Relaxed surfaces of C4SrPd (P6/mmm)

Miller indices refer to the conventional cell with roughly a = 5.0 Å, c = 8.5 Å. A slab's termination, or an adsorbate's site, needn't be the most stable one. Unless it was free, the lattice is the bulk crystal's, which may come from another functional.

A (0001) slab (16 C, 4 Pd and 4 Sr atoms), relaxed in r2SCAN with the first 11 atoms held:
24
Lattice="4.9005 0 0 -2.4502 4.244 0 0 0 30.4799" pbc="T T F"
C 1.227 0.709 13.902
C 3.673 0.709 13.902
C 0 1.417 13.902
C 2.45 1.415 13.902
C 0 2.829 13.902
C 2.45 2.827 13.902
C -1.223 3.535 13.902
C 1.223 3.535 13.902
Sr 0 0 16.578
Pd 2.45 1.415 18.341
Pd 0 2.829 18.341
Sr 0 0 7.773
Pd 2.45 1.415 9.398
Pd 0 2.829 9.398
Sr 0 0 11.249
Sr 0 0 20.081
C 1.226 0.708 22.801
C 3.674 0.708 22.801
C 0 1.416 22.801
C 2.45 1.415 22.787
C 0 2.829 22.787
C 2.45 2.828 22.801
C -1.224 3.536 22.801
C 1.224 3.536 22.801

A (10-13) slab (40 C, 10 Pd and 10 Sr atoms), relaxed in r2SCAN with the first 24 atoms held:
60
Lattice="4.9005 0 0 2.4502 15.5217 0 0 0 26.7314" pbc="T T F"
Sr 4.9 3.547 11.17
Pd 4.9 0.218 11.343
C 3.678 7.978 11.344
C 6.123 7.978 11.344
C 2.45 7.397 11.749
C 4.9 7.399 11.747
C 2.45 6.239 12.557
C 4.9 6.241 12.555
C 1.227 5.66 12.96
C 3.673 5.66 12.96
Pd 2.45 13.419 12.961
Sr 2.45 10.09 13.134
Sr 2.45 0.066 13.598
C 1.227 4.497 13.771
C 3.673 4.497 13.771
Pd 4.9 12.259 13.77
C 2.45 3.918 14.175
C 4.9 3.916 14.176
C 2.45 2.76 14.982
C 4.9 2.757 14.984
C 1.223 2.178 15.388
C 3.678 2.178 15.388
Pd 4.9 9.938 15.389
Sr 4.9 6.609 15.561
C 2.45 13.547 8.141
C 4.9 13.566 8.102
Sr 4.9 0.579 8.337
C 3.678 12.85 8.314
C 6.123 12.85 8.314
Pd 4.9 4.329 8.476
C 3.677 11.512 8.895
C 6.124 11.512 8.895
Sr 2.45 6.204 9.027
Pd 2.45 3.303 9.133
C 2.45 10.9 9.263
C 4.9 10.891 9.257
C 2.45 9.702 10.05
C 4.9 9.704 10.06
C 3.677 9.123 10.475
C 6.124 9.123 10.475
Pd 2.45 1.206 10.712
Sr 4.9 13.515 10.78
Pd 2.45 8.95 16.019
Sr 2.45 12.163 15.951
C 1.223 1.033 16.256
C 3.677 1.033 16.256
C 2.45 0.454 16.682
C 4.9 0.453 16.672
C 2.45 14.787 17.475
C 4.9 14.778 17.468
Pd 2.45 6.853 17.599
Sr 2.45 3.953 17.704
C 3.674 14.167 17.837
C 6.127 14.167 17.837
Pd 4.9 5.827 18.255
Sr 4.9 9.578 18.394
C 3.672 12.828 18.418
C 6.129 12.828 18.418
C 2.45 12.113 18.63
C 4.9 12.131 18.591

A (11-23) slab (48 C, 12 Pd and 12 Sr atoms), relaxed in r2SCAN with the first 30 atoms held:
72
Lattice="8.4879 0 0 4.244 11.5263 0 0 0 27.0848" pbc="T T F"
Sr 4.244 10.463 11.475
C 2.829 6.838 11.655
C 5.659 6.838 11.655
C 7.071 6.838 11.655
C 9.905 6.838 11.655
Sr 4.244 3.214 11.836
Pd 2.829 0.294 12.599
Pd 5.659 0.294 12.599
C 3.535 6.059 12.597
C 4.953 6.059 12.597
C 7.779 6.056 12.601
C 9.197 6.056 12.601
Sr 8.488 8.9 13.362
C 2.827 5.276 13.542
C 5.661 5.276 13.542
C 7.073 5.276 13.542
C 9.903 5.276 13.542
Sr 8.488 1.652 13.723
C 3.535 4.493 14.488
C 4.953 4.493 14.488
C 7.779 4.496 14.484
C 9.197 4.496 14.484
Pd 5.659 10.258 14.486
Pd 11.317 10.258 14.486
Sr 4.244 7.337 15.249
C 1.417 3.713 15.43
C 2.829 3.713 15.43
C 5.659 3.713 15.43
C 7.071 3.713 15.43
Sr 4.244 0.089 15.61
Sr 8.488 1.046 8.07
C 7.043 10.221 8.14
C 9.933 10.221 8.14
C 5.72 10.319 8.184
C 11.256 10.319 8.184
C 7.782 9.224 8.826
C 9.194 9.224 8.826
C 3.53 9.334 8.895
C 4.958 9.334 8.895
Pd 2.843 3.147 9.247
Pd 5.645 3.147 9.247
Sr 4.244 0.44 9.566
C 7.071 8.401 9.74
C 9.904 8.401 9.74
C 5.653 8.43 9.755
C 11.323 8.43 9.755
Sr 8.488 4.432 10.238
C 3.537 7.616 10.694
C 4.95 7.616 10.694
C 7.778 7.592 10.672
C 9.198 7.592 10.672
Pd 1.353 1.75 10.894
Pd 7.135 1.75 10.894
Pd 7.144 8.875 16.208
Pd 9.832 8.875 16.208
C 3.533 2.91 16.384
C 4.955 2.91 16.384
C 7.773 2.957 16.429
C 9.203 2.957 16.429
Sr 8.488 6.261 16.939
C 2.85 2.074 17.315
C 5.638 2.074 17.315
Sr 4.244 10.385 17.334
C 1.439 2.157 17.366
C 7.049 2.157 17.366
Pd 2.89 7.695 17.917
Pd 5.597 7.695 17.917
C 3.561 1.068 18.044
C 4.927 1.068 18.044
C 0.641 1.39 18.238
C 7.847 1.39 18.238
Sr 8.488 10.135 18.793

A (10-12) slab (32 C, 8 Pd and 8 Sr atoms), relaxed in r2SCAN with the first 16 atoms held:
48
Lattice="4.9005 0 0 0 12.2828 0 0 0 27.0389" pbc="T T F"
C 1.227 6.907 11.473
C 3.673 6.907 11.473
C 1.227 5.928 12.498
C 3.673 5.928 12.498
C 0 5.438 13.01
C 2.45 5.44 13.008
Pd 0 11.581 13.008
Sr 2.45 1.55 13.204
Sr 0 8.352 13.835
C 0 4.462 14.031
C 2.45 4.464 14.029
Pd 2.45 10.604 14.031
C 1.223 3.974 14.541
C 3.678 3.974 14.541
C 1.223 2.995 15.566
C 3.678 2.995 15.566
Sr 0 0.928 8.006
C 0 10.71 8.247
C 2.45 10.744 8.226
Pd 2.45 3.519 8.316
C 1.229 10.077 8.567
C 3.671 10.077 8.567
C 1.227 8.891 9.413
C 3.673 8.891 9.413
C 0 8.38 9.908
C 2.45 8.366 9.903
Sr 0 4.125 10.169
Pd 2.45 1.888 10.277
C 0 7.38 10.932
C 2.45 7.392 10.949
Sr 2.45 11.115 10.916
Pd 0 1.15 11.167
Pd 2.45 8.751 15.872
C 0 2.51 16.09
C 2.45 2.521 16.107
Sr 0 11.07 16.123
Pd 0 8.014 16.761
Sr 2.45 5.777 16.87
C 0 1.536 17.136
C 2.45 1.522 17.131
C 1.223 1.011 17.626
C 3.678 1.011 17.626
C 1.221 12.108 18.472
C 3.68 12.108 18.472
Pd 0 6.383 18.723
C 0 11.441 18.813
C 2.45 11.475 18.792
Sr 2.45 8.974 19.032
